Relaxed structures: Fm-3m K2Pt(111) on P63/mmc MoSe2(0001)

3 cells of K2Pt(111) on 7 of MoSe2(0001), with [11-2] along [5-4-10]; the film is strained by −4.6% and −4.6% in the plane and +5.0% along its normal. The learned potential PET-MAD placed the film on the substrate, for up to three pairs of terminations. DFT then relaxed up to 6 Å on each side of the interface, with the rest of the substrate held and the rest of the film rigid, and the same atoms of each slab alone.

The interface (36 K, 28 Mo, 18 Pt and 56 Se atoms), relaxed in r2SCAN+rVV10:
138
Lattice="-1.655 8.5995 0 -6.6199 -5.733 0 0 0 64.8" pbc="T T F"
Se -6.615 -1.911 6.741
Se -3.305 -1.911 6.741
Se -4.96 0.955 6.741
Se -1.65 0.955 6.741
Se -6.615 3.822 6.741
Se -3.305 3.822 6.741
Se -1.65 6.688 6.741
Mo -6.617 -3.823 8.396
Mo -4.962 -0.956 8.396
Mo -1.652 -0.956 8.396
Mo -6.617 1.91 8.396
Mo -3.307 1.91 8.396
Mo -4.962 4.777 8.396
Mo -1.652 4.777 8.396
Se -6.617 -1.912 10.045
Se -3.307 -1.912 10.045
Se -4.962 0.954 10.045
Se -1.653 0.954 10.045
Se -6.617 3.821 10.045
Se -3.308 3.821 10.045
Se -1.653 6.687 10.045
Se -6.62 -3.822 13.33
Se -4.965 -0.955 13.33
Se -1.655 -0.956 13.33
Se -6.62 1.911 13.33
Se -3.31 1.911 13.33
Se -4.965 4.777 13.33
Se -1.655 4.777 13.33
Mo -6.62 -1.911 14.989
Mo -3.31 -1.911 14.989
Mo -4.965 0.956 14.989
Mo -1.655 0.955 14.989
Mo -6.62 3.822 14.989
Mo -3.31 3.822 14.989
Mo -1.655 6.689 14.989
Se -6.62 -3.822 16.648
Se -4.965 -0.955 16.648
Se -1.655 -0.956 16.648
Se -6.62 1.911 16.648
Se -3.31 1.911 16.648
Se -4.965 4.777 16.648
Se -1.655 4.777 16.648
Se -6.62 -1.911 19.892
Se -3.31 -1.911 19.892
Se -4.965 0.956 19.892
Se -1.655 0.955 19.892
Se -6.62 3.822 19.892
Se -3.31 3.822 19.892
Se -1.655 6.689 19.892
Mo -6.62 -3.822 21.552
Mo -4.965 -0.955 21.552
Mo -1.655 -0.956 21.552
Mo -6.62 1.911 21.552
Mo -3.31 1.911 21.552
Mo -4.965 4.777 21.552
Mo -1.655 4.777 21.552
Se -6.62 -1.911 23.211
Se -3.31 -1.911 23.211
Se -4.965 0.956 23.211
Se -1.655 0.955 23.211
Se -6.62 3.822 23.211
Se -3.31 3.822 23.211
Se -1.655 6.689 23.211
Se -6.61 -3.814 26.436
Se -4.952 -0.944 26.437
Se -1.64 -0.943 26.435
Se -6.61 1.926 26.436
Se -3.295 1.927 26.441
Se -4.951 4.785 26.441
Se -1.649 4.79 26.44
Mo -6.616 -1.907 28.09
Mo -3.288 -1.903 28.092
Mo -4.955 0.976 28.092
Mo -1.642 0.963 28.097
Mo -6.611 3.832 28.097
Mo -3.299 3.833 28.104
Mo -1.643 6.703 28.096
Se -4.954 -0.945 29.716
Se -6.611 -3.804 29.755
Se -1.645 -0.948 29.759
Se -6.603 1.922 29.757
Se -3.298 1.914 29.759
Se -4.961 4.794 29.758
Se -1.634 4.795 29.755
K -6.558 -5.655 32.697
K -3.252 3.899 32.684
K -4.894 -0.862 32.916
Pt -7.119 -2.794 34.019
Pt -2.124 -1.832 34.026
Pt -5.459 2.015 34.03
K -4.346 -3.746 35.214
K -7.671 0.084 35.214
K -2.682 1.051 35.219
K -7.099 -2.772 37.327
K -2.136 -1.817 37.328
K -5.447 2.005 37.328
Pt -4.343 -3.728 38.546
Pt -7.653 0.094 38.546
Pt -2.688 1.05 38.546
K -6.548 -5.639 39.737
K -4.893 -0.862 39.737
K -3.238 3.916 39.737
K -4.342 -3.727 41.899
K -7.652 0.095 41.899
K -2.687 1.05 41.899
Pt -6.549 -5.639 43.091
Pt -4.894 -0.861 43.091
Pt -3.239 3.916 43.091
K -7.1 -2.773 44.282
K -2.135 -1.817 44.282
K -5.445 2.005 44.282
K -6.549 -5.638 46.443
K -4.894 -0.861 46.443
K -3.239 3.917 46.443
Pt -7.101 -2.772 47.635
Pt -2.136 -1.817 47.635
Pt -5.446 2.005 47.635
K -4.342 -3.728 48.826
K -7.652 0.094 48.826
K -2.687 1.049 48.826
K -7.101 -2.772 50.988
K -2.136 -1.816 50.988
K -5.446 2.006 50.988
Pt -4.343 -3.728 52.179
Pt -7.653 0.094 52.179
Pt -2.688 1.05 52.179
K -6.546 -5.637 53.384
K -4.891 -0.859 53.384
K -3.236 3.918 53.384
K -4.334 -3.715 55.504
K -7.644 0.107 55.504
K -2.679 1.063 55.504
Pt -6.542 -5.625 56.711
Pt -4.887 -0.848 56.711
Pt -3.232 3.93 56.711
K -7.089 -2.759 58.024
K -2.124 -1.803 58.024
K -5.434 2.019 58.024

The strained slab of Fm-3m K2Pt(111) alone (36 K and 18 Pt atoms), relaxed in r2SCAN+rVV10:
54
Lattice="-1.655 8.5995 0 -6.6199 -5.733 0 0 0 38.4" pbc="T T F"
K -6.542 -5.631 6.622
K -4.887 -0.853 6.624
K -3.232 3.924 6.622
Pt -7.095 -2.765 7.835
Pt -2.13 -1.809 7.835
Pt -5.44 2.013 7.835
K -4.337 -3.72 9.071
K -7.647 0.102 9.07
K -2.683 1.057 9.071
K -7.093 -2.762 11.169
K -2.128 -1.807 11.17
K -5.438 2.015 11.17
Pt -4.337 -3.718 12.381
Pt -7.647 0.104 12.381
Pt -2.682 1.06 12.381
K -6.542 -5.63 13.572
K -4.887 -0.852 13.572
K -3.232 3.925 13.572
K -4.337 -3.718 15.734
K -7.646 0.104 15.734
K -2.681 1.06 15.734
Pt -6.543 -5.629 16.925
Pt -4.888 -0.851 16.925
Pt -3.233 3.926 16.925
K -7.094 -2.763 18.116
K -2.129 -1.808 18.116
K -5.439 2.014 18.116
K -6.543 -5.629 20.278
K -4.888 -0.851 20.278
K -3.233 3.926 20.278
Pt -7.095 -2.762 21.47
Pt -2.13 -1.807 21.47
Pt -5.44 2.015 21.47
K -4.336 -3.719 22.661
K -7.646 0.103 22.661
K -2.681 1.059 22.661
K -7.095 -2.762 24.822
K -2.13 -1.807 24.822
K -5.44 2.015 24.822
Pt -4.337 -3.718 26.014
Pt -7.647 0.104 26.014
Pt -2.682 1.06 26.014
K -6.54 -5.627 27.219
K -4.885 -0.85 27.219
K -3.23 3.928 27.219
K -4.328 -3.705 29.339
K -7.638 0.117 29.339
K -2.673 1.072 29.339
Pt -6.536 -5.616 30.546
Pt -4.881 -0.838 30.546
Pt -3.226 3.939 30.546
K -7.083 -2.749 31.859
K -2.118 -1.794 31.859
K -5.428 2.028 31.859
